Relaxed crystal structures

TaVC2 (R-3m), relaxed in r2SCAN:
{"group": "R-3m", "cell": {"a": 3.074, "c": 14.85}, "sites": [["V", "3a", 0, 0, 0], ["Ta", "3b", 0, 0, 0.5], ["C", "6c", 0, 0, 0.2534]]}

VW2C3 (P63/mmc), relaxed in r2SCAN:
{"group": "P6_3/mmc", "cell": {"a": 2.946, "c": 15.8}, "sites": [["V", "2a", 0, 0, 0], ["W", "4f", "1/3", "2/3", 0.6611], ["C", "4f", "1/3", "2/3", 0.0775], ["C", "2c", "1/3", "2/3", 0.25]]}

TiV7C8 (Fm-3m), relaxed in r2SCAN:
{"group": "Fm-3m", "cell": {"a": 8.331}, "sites": [["Ti", "4a", 0, 0, 0], ["V", "4b", 0.5, 0.5, 0.5], ["V", "24d", 0, 0.25, 0.25], ["C", "24e", 0.253, 0, 0], ["C", "8c", 0.25, 0.25, 0.25]]}

V2MoC3 (C2/m), relaxed in r2SCAN:
{"group": "C2/m", "cell": {"a": 5.169, "b": 8.953, "c": 5.173, "beta": 109.45}, "sites": [["Mo", "4g", 0, 0.3326, 0], ["V", "2a", 0, 0, 0], ["V", "2d", 0, 0.5, 0.5], ["V", "4h", 0, 0.1664, 0.5], ["C", "4i", 0.2403, 0, 0.7422], ["C", "8j", 0.2494, 0.163, 0.2587]]}
